Relaxed structures from a DFT study of Ru substituting for Al at the Σ3 (111)[1-10] symmetric tilt grain boundary in CsCl-type IrAl

They can include metastable forms and reference structures, such as a clean host or a free molecule. Learned potentials proposed many of the starting structures, and made any amorphous part.

A slab (Al63Ir64Ru, net moment 1.9 μB), relaxed in r2SCAN with the first 20 atoms held:
128
Lattice="8.4672 0 0 4.2336 7.3328 0 0 0 40.12" pbc="T T F"
Al 5.289 1.839 17.598
Al 9.523 1.839 17.598
Al 7.406 5.506 17.598
Al 11.639 5.506 17.598
Ir 3.172 3.061 18.259
Ir 7.406 3.061 18.259
Ir 5.289 6.728 18.259
Ir 9.523 6.728 18.259
Al 3.172 0.617 19.563
Al 7.406 0.617 19.563
Al 5.289 4.283 19.563
Al 9.523 4.283 19.563
Ir 3.172 3.061 20.841
Ir 7.406 3.061 20.841
Ir 5.289 6.728 20.841
Ir 9.523 6.728 20.841
Al 5.289 1.839 21.519
Al 9.523 1.839 21.519
Al 7.406 5.506 21.519
Al 11.639 5.506 21.519
Ir 3.172 0.617 6.493
Ir 7.406 0.617 6.493
Ir 5.289 4.284 6.493
Ir 9.523 4.284 6.493
Al 5.289 1.838 7.069
Al 9.523 1.838 7.069
Al 7.406 5.504 7.069
Al 11.639 5.504 7.069
Ir 3.172 3.06 8.054
Ir 7.406 3.06 8.054
Ir 5.289 6.726 8.054
Ir 9.523 6.726 8.054
Al 3.172 0.615 8.881
Al 7.406 0.615 8.881
Al 5.289 4.282 8.881
Al 9.523 4.282 8.881
Ir 5.289 1.838 9.761
Ir 9.523 1.838 9.761
Ir 7.406 5.504 9.761
Ir 11.64 5.504 9.761
Al 3.172 3.059 10.567
Al 7.406 3.059 10.567
Al 5.289 6.726 10.567
Al 9.523 6.726 10.567
Ir 3.172 0.615 11.479
Ir 7.406 0.615 11.479
Ir 5.289 4.282 11.479
Ir 9.523 4.282 11.479
Al 5.289 1.837 12.321
Al 9.523 1.837 12.321
Al 7.406 5.504 12.321
Al 11.639 5.504 12.321
Ir 3.172 3.06 13.176
Ir 7.406 3.06 13.176
Ir 5.289 6.726 13.176
Ir 9.523 6.726 13.176
Al 3.172 0.616 14.061
Al 7.406 0.616 14.061
Al 5.289 4.282 14.061
Al 9.523 4.282 14.061
Ir 5.289 1.838 14.89
Ir 9.523 1.838 14.89
Ir 7.406 5.505 14.89
Ir 11.64 5.505 14.89
Al 3.172 3.061 15.764
Al 7.406 3.061 15.764
Al 5.289 6.727 15.764
Al 9.523 6.727 15.764
Ir 3.172 0.617 16.582
Ir 7.406 0.617 16.582
Ir 5.289 4.284 16.582
Ir 9.523 4.284 16.581
Ir 3.172 0.617 22.523
Ir 7.406 0.617 22.523
Ir 5.289 4.283 22.524
Ir 9.523 4.283 22.523
Al 3.171 3.059 23.338
Al 7.407 3.059 23.338
Al 5.289 6.727 23.338
Al 9.523 6.726 23.339
Ir 5.289 1.837 24.216
Ir 9.523 1.837 24.221
Ir 7.406 5.504 24.215
Ir 11.639 5.504 24.215
Al 3.172 0.615 25.047
Al 7.407 0.615 25.047
Al 5.289 4.281 25.047
Al 9.523 4.28 25.047
Ir 3.17 3.057 25.928
Ir 7.409 3.057 25.928
Ir 5.289 6.728 25.928
Ir 9.523 6.725 25.929
Al 5.289 1.837 26.786
Al 9.523 1.836 26.818
Al 7.405 5.501 26.786
Al 11.641 5.501 26.786
Ir 3.173 0.612 27.635
Ir 7.405 0.612 27.635
Ir 5.289 4.279 27.634
Ir 9.523 4.28 27.636
Al 3.167 3.054 28.505
Al 7.412 3.054 28.505
Al 5.289 6.73 28.505
Al 9.523 6.723 28.517
Ir 5.289 1.832 29.346
Ir 7.408 5.502 29.346
Ir 11.638 5.502 29.346
Ir 9.523 1.834 29.408
Al 3.171 0.613 30.245
Al 7.408 0.613 30.245
Al 5.289 4.278 30.244
Al 9.523 4.277 30.245
Ir 3.18 3.061 31.018
Ir 7.398 3.061 31.018
Ir 5.289 6.713 31.02
Ir 9.523 6.723 31.045
Al 5.289 1.835 32.117
Al 7.405 5.5 32.117
Al 11.641 5.5 32.117
Ru 9.523 1.835 32.419
Ir 3.215 0.587 32.722
Ir 7.363 0.587 32.722
Ir 5.289 4.279 32.741
Ir 9.523 4.33 32.722
Al 3.201 3.072 33.577
Al 7.378 3.072 33.577
Al 5.289 6.689 33.578
Al 9.523 6.725 33.614

A slab (Al63Ir64Ru, net moment 3.1 μB), relaxed in r2SCAN with the first 20 atoms held:
128
Lattice="8.4672 0 0 4.2336 7.3328 0 0 0 40.12" pbc="T T F"
Al 5.289 1.839 17.598
Al 9.523 1.839 17.598
Al 7.406 5.506 17.598
Al 11.639 5.506 17.598
Ir 3.172 3.061 18.259
Ir 7.406 3.061 18.259
Ir 5.289 6.728 18.259
Ir 9.523 6.728 18.259
Al 3.172 0.617 19.563
Al 7.406 0.617 19.563
Al 5.289 4.283 19.563
Al 9.523 4.283 19.563
Ir 3.172 3.061 20.841
Ir 7.406 3.061 20.841
Ir 5.289 6.728 20.841
Ir 9.523 6.728 20.841
Al 5.289 1.839 21.519
Al 9.523 1.839 21.519
Al 7.406 5.506 21.519
Al 11.639 5.506 21.519
Ir 3.173 0.62 6.494
Ir 7.407 0.62 6.494
Ir 5.29 4.286 6.494
Ir 9.523 4.286 6.494
Al 5.29 1.841 7.069
Al 9.523 1.841 7.069
Al 7.407 5.507 7.069
Al 11.64 5.507 7.069
Ir 3.173 3.063 8.055
Ir 7.407 3.063 8.055
Ir 5.29 6.729 8.055
Ir 9.523 6.729 8.055
Al 3.173 0.618 8.882
Al 7.407 0.618 8.882
Al 5.29 4.284 8.882
Al 9.523 4.284 8.882
Ir 5.29 1.84 9.762
Ir 9.523 1.84 9.762
Ir 7.407 5.507 9.762
Ir 11.64 5.507 9.762
Al 3.173 3.062 10.567
Al 7.406 3.062 10.567
Al 5.29 6.728 10.567
Al 9.523 6.728 10.567
Ir 3.173 0.617 11.479
Ir 7.407 0.617 11.479
Ir 5.29 4.284 11.48
Ir 9.523 4.284 11.48
Al 5.29 1.839 12.321
Al 9.523 1.839 12.321
Al 7.406 5.506 12.321
Al 11.64 5.506 12.321
Ir 3.173 3.061 13.176
Ir 7.406 3.061 13.176
Ir 5.29 6.728 13.176
Ir 9.523 6.728 13.176
Al 3.173 0.617 14.061
Al 7.406 0.617 14.061
Al 5.29 4.284 14.061
Al 9.523 4.284 14.061
Ir 5.289 1.839 14.891
Ir 9.523 1.839 14.891
Ir 7.406 5.506 14.891
Ir 11.64 5.506 14.891
Al 3.173 3.062 15.764
Al 7.406 3.061 15.764
Al 5.289 6.728 15.764
Al 9.523 6.728 15.764
Ir 3.173 0.618 16.582
Ir 7.406 0.618 16.582
Ir 5.289 4.284 16.582
Ir 9.523 4.284 16.582
Ir 3.173 0.618 22.522
Ir 7.407 0.618 22.522
Ir 5.29 4.285 22.522
Ir 9.523 4.285 22.522
Al 3.173 3.061 23.339
Al 7.407 3.061 23.338
Al 5.29 6.728 23.338
Al 9.524 6.728 23.338
Ir 5.29 1.84 24.215
Ir 9.523 1.839 24.215
Ir 7.407 5.506 24.217
Ir 11.64 5.507 24.215
Al 3.173 0.618 25.046
Al 7.407 0.617 25.049
Al 5.29 4.283 25.046
Al 9.525 4.283 25.046
Ir 3.174 3.062 25.93
Ir 7.407 3.061 25.928
Ir 5.29 6.728 25.928
Ir 9.524 6.728 25.928
Al 5.291 1.839 26.789
Al 9.524 1.839 26.789
Al 7.408 5.506 26.792
Al 11.641 5.505 26.789
Ir 3.174 0.62 27.635
Ir 7.408 0.617 27.642
Ir 5.288 4.281 27.635
Ir 9.527 4.281 27.635
Al 3.174 3.062 28.523
Al 7.408 3.061 28.506
Al 5.292 6.727 28.507
Al 9.524 6.727 28.507
Ir 7.408 5.505 29.348
Ir 5.295 1.836 29.355
Ir 9.521 1.836 29.355
Ir 11.642 5.511 29.356
Al 3.175 0.616 30.247
Al 5.292 4.284 30.246
Al 9.524 4.284 30.247
Al 7.408 0.616 30.277
Ir 3.175 3.061 31.045
Ir 7.408 3.078 31.025
Ir 5.307 6.718 31.026
Ir 9.509 6.718 31.026
Al 5.303 1.833 32.108
Al 9.514 1.833 32.108
Al 11.642 5.52 32.113
Al 7.409 5.506 32.215
Ir 3.175 0.651 32.746
Ir 5.262 4.267 32.746
Ir 9.555 4.267 32.746
Ir 7.408 0.619 32.779
Al 7.408 3.054 33.598
Al 5.286 6.729 33.6
Al 9.531 6.729 33.6
Ru 3.175 3.059 33.771
